Relaxed structures: P-6m2 WC(10-10) on P63/mmc Tb(10-10)

10 cells of WC(10-10) on 4 of Tb(10-10), with [0001] along [0001]; the film is strained by +0.1% and −0.6% in the plane and +0.2% along its normal. The learned potential PET-MAD placed the film on the substrate, for up to three pairs of terminations. DFT then relaxed up to 6 Å on each side of the interface, with the rest of the substrate held and the rest of the film rigid, and the same atoms of each slab alone.

The interface (50 C, 32 Tb and 50 W atoms), relaxed in r2SCAN+rVV10:
132
Lattice="0 5.6322 0 -14.5445 0 0 0 0 35.84" pbc="T T F"
Tb -12.741 4.223 6.566
Tb -9.105 4.223 6.566
Tb -5.469 4.223 6.566
Tb -1.833 4.223 6.566
Tb -10.924 1.403 7.653
Tb -7.287 1.403 7.653
Tb -3.651 1.403 7.653
Tb -0.015 1.403 7.653
Tb -10.916 4.223 9.625
Tb -7.28 4.223 9.625
Tb -3.643 4.223 9.625
Tb -0.007 4.223 9.625
Tb -12.729 1.405 10.699
Tb -9.093 1.405 10.699
Tb -5.457 1.405 10.699
Tb -1.821 1.405 10.699
Tb -12.728 4.213 12.944
Tb -9.1 4.198 12.982
Tb -5.458 4.192 13.018
Tb -1.817 4.196 12.988
Tb -14.514 1.393 13.671
Tb -10.935 1.395 13.677
Tb -7.339 1.362 13.655
Tb -3.581 1.36 13.662
Tb -14.495 4.375 16.214
Tb -10.949 4.372 16.2
Tb -5.46 1.594 16.374
Tb -7.304 4.403 16.369
Tb -3.622 4.406 16.395
Tb -9.148 1.576 16.541
Tb -1.76 1.578 16.521
Tb -12.721 1.568 16.587
C -5.402 0.127 18.327
C -14.138 0.192 18.319
C -11.216 0.199 18.303
C -14.134 2.96 18.32
C -11.22 2.953 18.306
C -5.402 3.037 18.325
C -8.303 0.156 18.4
C -2.509 0.151 18.398
C -8.303 3.001 18.395
C -2.509 3.008 18.392
W -6.879 1.578 19.146
W -3.937 1.578 19.139
W -12.677 4.394 19.075
W -9.752 4.394 19.137
W -9.813 1.577 19.245
W -0.995 1.578 19.233
W -6.841 4.394 19.238
W -3.963 4.394 19.249
W -1.062 4.394 19.151
W -12.675 1.577 19.283
C -12.677 0.144 20.86
C -9.77 0.156 20.866
C -6.859 0.182 20.866
C -3.952 0.184 20.869
C -1.04 0.16 20.866
C -12.677 3.01 20.861
C -9.771 2.998 20.866
C -6.859 2.973 20.865
C -3.952 2.971 20.867
C -1.04 2.995 20.865
W -14.135 1.577 21.711
W -11.22 1.577 21.712
W -8.312 1.578 21.706
W -5.405 1.577 21.703
W -2.498 1.578 21.706
W -14.132 4.394 21.698
W -11.222 4.394 21.698
W -8.315 4.394 21.705
W -5.406 4.394 21.712
W -2.494 4.394 21.707
C -14.131 0.169 23.385
C -11.222 0.169 23.385
C -8.313 0.169 23.385
C -5.404 0.169 23.385
C -2.495 0.169 23.385
C -14.131 2.985 23.385
C -11.222 2.985 23.385
C -8.313 2.985 23.385
C -5.404 2.985 23.385
C -2.495 2.985 23.385
W -12.679 1.578 24.226
W -9.77 1.578 24.226
W -6.862 1.578 24.226
W -3.953 1.578 24.226
W -1.044 1.578 24.226
W -12.679 4.394 24.226
W -9.77 4.394 24.226
W -6.862 4.394 24.226
W -3.953 4.394 24.226
W -1.044 4.394 24.226
C -12.681 0.169 25.902
C -9.772 0.169 25.902
C -6.863 0.169 25.902
C -3.954 0.169 25.902
C -1.045 0.169 25.902
C -12.681 2.985 25.902
C -9.772 2.985 25.902
C -6.863 2.985 25.902
C -3.954 2.985 25.902
C -1.045 2.985 25.902
W -14.135 1.579 26.759
W -11.226 1.579 26.759
W -8.317 1.579 26.759
W -5.408 1.579 26.759
W -2.499 1.579 26.759
W -14.135 4.395 26.759
W -11.226 4.395 26.759
W -8.317 4.395 26.759
W -5.408 4.395 26.759
W -2.499 4.395 26.759
C -14.14 0.169 28.465
C -11.231 0.169 28.465
C -8.322 0.169 28.465
C -5.413 0.169 28.465
C -2.504 0.169 28.465
C -14.14 2.985 28.465
C -11.231 2.985 28.465
C -8.322 2.985 28.465
C -5.413 2.985 28.465
C -2.504 2.985 28.465
W -12.685 1.578 29.195
W -9.777 1.578 29.195
W -6.868 1.578 29.195
W -3.959 1.578 29.195
W -1.05 1.578 29.195
W -12.685 4.394 29.195
W -9.777 4.394 29.195
W -6.868 4.394 29.195
W -3.959 4.394 29.195
W -1.05 4.394 29.195

The strained slab of P-6m2 WC(10-10) alone (50 C and 50 W atoms), relaxed in r2SCAN+rVV10:
100
Lattice="0 5.6322 0 -14.5445 0 0 0 0 24" pbc="T T F"
C -14.131 0.166 6.67
C -11.223 0.166 6.67
C -8.314 0.166 6.67
C -5.405 0.166 6.67
C -2.496 0.166 6.67
C -14.131 2.982 6.67
C -11.223 2.982 6.67
C -8.314 2.982 6.67
C -5.405 2.982 6.67
C -2.496 2.982 6.67
W -12.677 1.574 7.282
W -9.768 1.574 7.282
W -6.859 1.574 7.282
W -3.951 1.574 7.282
W -1.042 1.574 7.282
W -12.677 4.39 7.282
W -9.768 4.39 7.282
W -6.859 4.39 7.282
W -3.951 4.39 7.282
W -1.042 4.39 7.282
C -12.677 0.165 8.996
C -9.768 0.165 8.996
C -6.86 0.165 8.996
C -3.951 0.165 8.996
C -1.042 0.165 8.996
C -12.677 2.982 8.996
C -9.768 2.982 8.996
C -6.86 2.982 8.996
C -3.951 2.982 8.996
C -1.042 2.982 8.996
W -14.132 1.573 9.825
W -11.223 1.573 9.825
W -8.314 1.573 9.825
W -5.405 1.573 9.825
W -2.496 1.573 9.825
W -14.132 4.39 9.825
W -11.223 4.39 9.825
W -8.314 4.39 9.825
W -5.405 4.39 9.825
W -2.496 4.39 9.825
C -14.13 0.165 11.505
C -11.222 0.165 11.505
C -8.313 0.165 11.505
C -5.404 0.165 11.505
C -2.495 0.165 11.505
C -14.13 2.981 11.505
C -11.222 2.981 11.505
C -8.313 2.981 11.505
C -5.404 2.981 11.505
C -2.495 2.981 11.505
W -12.679 1.575 12.345
W -9.77 1.575 12.345
W -6.861 1.575 12.345
W -3.952 1.575 12.345
W -1.043 1.575 12.345
W -12.679 4.391 12.345
W -9.77 4.391 12.345
W -6.861 4.391 12.345
W -3.952 4.391 12.345
W -1.043 4.391 12.345
C -12.681 0.165 14.021
C -9.772 0.165 14.021
C -6.863 0.165 14.021
C -3.954 0.165 14.021
C -1.045 0.165 14.021
C -12.681 2.981 14.021
C -9.772 2.981 14.021
C -6.863 2.981 14.021
C -3.954 2.981 14.021
C -1.045 2.981 14.021
W -14.135 1.575 14.878
W -11.226 1.575 14.878
W -8.317 1.575 14.878
W -5.408 1.575 14.878
W -2.499 1.575 14.878
W -14.135 4.391 14.878
W -11.226 4.391 14.878
W -8.317 4.391 14.878
W -5.408 4.391 14.878
W -2.499 4.391 14.878
C -14.139 0.165 16.584
C -11.23 0.165 16.584
C -8.322 0.165 16.584
C -5.413 0.165 16.584
C -2.504 0.165 16.584
C -14.139 2.981 16.584
C -11.23 2.981 16.584
C -8.322 2.981 16.584
C -5.413 2.981 16.584
C -2.504 2.981 16.584
W -12.685 1.574 17.314
W -9.776 1.574 17.314
W -6.867 1.574 17.314
W -3.958 1.574 17.314
W -1.05 1.574 17.314
W -12.685 4.39 17.314
W -9.776 4.39 17.314
W -6.867 4.39 17.314
W -3.958 4.39 17.314
W -1.05 4.39 17.314
